Relaxed surfaces of MnCo2 (P-3m1)

Miller indices refer to the conventional cell with roughly a = 4.0 Å, c = 2.5 Å. A slab's termination, or an adsorbate's site, needn't be the most stable one. Unless it was free, the lattice is the bulk crystal's, which may come from another functional.

A (0001) slab (10 Co and 5 Mn atoms, net moment 37.5 μB), relaxed in r2SCAN with the first 5 atoms held:
15
Lattice="4.0216 0 0 -2.0108 3.4828 0 0 0 26.0519" pbc="T T F"
Mn 0 0 11.307
Co 0 2.322 12.21
Co 2.011 1.161 12.939
Mn 0 0 13.842
Co 0 2.322 14.745
Co 0 2.322 7.441
Co 2.011 1.161 7.98
Mn 0 0 8.681
Co 0 2.322 9.727
Co 2.011 1.161 10.425
Co 2.011 1.161 15.407
Mn 0 0 16.409
Co 0 2.322 17.38
Co 2.011 1.161 17.783
Mn 0 0 19.023
